Relaxed structures: P63/mmc V2AlC(0001) on Fddd Ag2SO4(001)

4 cells of V2AlC(0001) on 1 of Ag2SO4(001), with [2-1-10] along [100]; the film is strained by +1.8% and +0.3% in the plane and −0.6% along its normal. The learned potential PET-MAD placed the film on the substrate, for up to three pairs of terminations. DFT then relaxed up to 6 Å on each side of the interface, with the rest of the substrate held and the rest of the film rigid, and the same atoms of each slab alone.

The interface (12 Ag, 8 Al, 8 C, 24 O, 6 S and 16 V atoms), relaxed in r2SCAN+rVV10:
74
Lattice="5.7743 0 0 -2.8872 5.0776 0 0 0 44.8" pbc="T T F"
O 2.289 1.649 7.255
O 0.593 3.422 7.257
S 1.444 2.54 8.085
Ag 4.267 0.809 8.185
Ag -1.372 4.308 8.179
O 2.321 3.407 8.947
O 0.576 1.674 8.96
O 3.74 0.867 10.547
O -0.854 4.212 10.546
Ag 0.043 1.814 11.331
Ag 2.838 3.274 11.323
S 2.887 0 11.4
O 2.043 0.868 12.26
O 0.844 4.21 12.26
O -0.6 1.671 13.698
O 3.487 3.407 13.698
Ag 1.444 0.698 14.556
S -1.444 2.539 14.556
Ag 1.444 4.38 14.556
O 3.487 1.671 15.414
O -0.6 3.407 15.414
O 0.844 0.868 16.852
O 2.043 4.21 16.852
S 0 0 17.71
Ag 2.887 1.841 17.71
Ag 0 3.237 17.71
O 4.93 0.868 18.569
O -2.043 4.21 18.569
O 0.633 3.351 20.027
O 2.479 1.779 20.139
Ag -1.245 4.57 20.847
Ag 4.697 1.031 20.886
S 1.627 2.716 20.934
O 2.445 3.757 21.59
O 0.901 1.917 21.974
O 3.664 1.55 23.094
O -0.199 4.441 23.113
S 3.565 0.288 23.823
O 1.98 4.834 24.244
Ag 1.008 2.229 24.337
Ag -1.696 3.287 24.572
O 2.918 0.547 25.254
V 2.814 2.21 26.641
V 1.491 4.784 26.565
V -0.047 2.282 26.734
V -1.45 4.88 26.656
C 4.297 1.384 27.7
C 2.901 3.935 27.694
C -0.007 3.981 27.683
C 1.399 1.433 27.77
V -0.04 0.545 28.812
V 2.869 0.563 28.815
V -1.476 3.108 28.809
V 1.429 3.133 28.808
Al -0.026 2.25 30.971
Al 2.861 2.25 30.971
Al -1.47 4.789 30.971
Al 1.418 4.789 30.971
V -0.026 0.567 33.111
V 2.861 0.567 33.111
V -1.47 3.106 33.111
V 1.418 3.106 33.111
C 1.417 1.416 34.229
C 4.304 1.416 34.229
C -0.026 3.955 34.229
C 2.861 3.955 34.229
V -0.026 2.262 35.342
V 2.861 2.262 35.342
V -1.469 4.801 35.342
V 1.418 4.801 35.342
Al -0.025 0.576 37.537
Al 2.862 0.576 37.537
Al -1.468 3.115 37.537
Al 1.419 3.115 37.537

The strained slab of P63/mmc V2AlC(0001) alone (8 Al, 8 C and 16 V atoms), relaxed in r2SCAN+rVV10:
32
Lattice="5.7743 0 0 -2.8872 5.0776 0 0 0 24" pbc="T T F"
V -0.024 2.261 6.55
V 2.863 2.261 6.55
V -1.468 4.8 6.55
V 1.419 4.8 6.55
C 1.418 1.411 7.575
C 4.305 1.411 7.575
C -0.026 3.95 7.575
C 2.862 3.95 7.575
V -0.028 0.565 8.717
V 2.859 0.565 8.717
V -1.472 3.103 8.717
V 1.416 3.103 8.717
Al -0.026 2.246 10.873
Al 2.861 2.246 10.873
Al -1.47 4.784 10.873
Al 1.417 4.784 10.873
V -0.026 0.562 13.013
V 2.861 0.562 13.013
V -1.47 3.101 13.013
V 1.417 3.101 13.013
C 1.417 1.411 14.131
C 4.304 1.411 14.131
C -0.027 3.95 14.131
C 2.861 3.95 14.131
V -0.026 2.257 15.244
V 2.861 2.257 15.244
V -1.469 4.796 15.244
V 1.418 4.796 15.244
Al -0.025 0.572 17.439
Al 2.862 0.572 17.439
Al -1.468 3.11 17.439
Al 1.419 3.11 17.439

The interface (12 Ag, 8 Al, 8 C, 24 O, 6 S and 16 V atoms), relaxed in r2SCAN+rVV10:
74
Lattice="5.7743 0 0 -2.8872 5.0776 0 0 0 44.8" pbc="T T F"
O 2.289 1.649 7.272
O 0.593 3.422 7.274
S 1.444 2.54 8.102
Ag 4.267 0.809 8.202
Ag -1.372 4.308 8.196
O 0.576 1.674 8.977
O 2.321 3.407 8.964
O 3.74 0.867 10.564
O -0.854 4.212 10.563
Ag 0.043 1.814 11.348
Ag 2.838 3.274 11.34
S 2.887 0 11.417
O 2.043 0.868 12.277
O 0.844 4.21 12.277
O -0.6 1.671 13.715
O 3.487 3.407 13.715
Ag 1.444 0.698 14.573
S -1.444 2.539 14.573
Ag 1.444 4.38 14.573
O 3.487 1.671 15.431
O -0.6 3.407 15.431
O 0.844 0.868 16.869
O 2.043 4.21 16.869
S 0 0 17.727
Ag 2.887 1.841 17.727
Ag 0 3.237 17.727
O 4.93 0.868 18.585
O -2.043 4.21 18.585
O 2.271 1.573 20.225
O 0.763 3.463 20.224
Ag 4.543 0.73 20.834
Ag -1.47 4.314 20.817
S 1.523 2.523 21.105
O 0.591 1.77 21.987
O 2.466 3.287 21.966
O 3.921 0.708 23.076
O -0.89 4.351 23.085
S 0.082 5.06 23.899
Ag -0.145 1.673 24.416
Ag 3.196 3.384 24.42
O 2.278 0.95 24.829
O 0.797 4.076 24.793
Al 2.315 1.26 26.721
Al 0.888 3.771 26.696
Al -0.588 1.249 26.823
Al -2.053 3.722 26.819
V 0.875 2.087 28.841
V -0.579 4.612 28.797
V 3.751 2.069 28.878
V 2.305 4.623 28.872
C 0.869 0.391 29.955
C 3.744 0.384 29.965
C -0.577 2.932 29.959
C 2.31 2.932 29.972
V -0.578 1.241 31.086
V 2.303 1.236 31.079
V -2.016 3.784 31.082
V 0.86 3.779 31.079
Al 0.864 2.098 33.214
Al 3.751 2.098 33.214
Al -0.58 4.636 33.214
Al 2.307 4.636 33.214
V -0.577 1.244 35.359
V 2.31 1.244 35.359
V -2.021 3.782 35.359
V 0.866 3.782 35.359
C 0.864 0.395 36.478
C 3.751 0.395 36.478
C -0.58 2.934 36.478
C 2.308 2.934 36.478
V 0.863 2.084 37.523
V 3.75 2.084 37.523
V -0.581 4.623 37.523
V 2.306 4.623 37.523

The strained slab of P63/mmc V2AlC(0001) alone (8 Al, 8 C and 16 V atoms), relaxed in r2SCAN+rVV10:
32
Lattice="5.7743 0 0 -2.8872 5.0776 0 0 0 24" pbc="T T F"
Al -0.588 1.228 6.637
Al 2.299 1.228 6.637
Al -2.031 3.767 6.637
Al 0.856 3.767 6.637
V 0.863 2.076 8.769
V 3.75 2.076 8.769
V -0.581 4.615 8.769
V 2.306 4.615 8.769
C 0.86 0.388 9.881
C 3.747 0.388 9.881
C -0.584 2.927 9.881
C 2.303 2.927 9.881
V -0.585 1.237 10.994
V 2.302 1.237 10.994
V -2.028 3.776 10.994
V 0.859 3.776 10.994
Al 0.86 2.094 13.127
Al 3.747 2.094 13.127
Al -0.584 4.633 13.127
Al 2.303 4.633 13.127
V -0.581 1.24 15.272
V 2.306 1.24 15.272
V -2.025 3.779 15.272
V 0.863 3.779 15.272
C 0.86 0.392 16.392
C 3.747 0.392 16.392
C -0.583 2.931 16.392
C 2.304 2.931 16.392
V 0.859 2.081 17.436
V 3.746 2.081 17.436
V -0.584 4.62 17.436
V 2.303 4.62 17.436
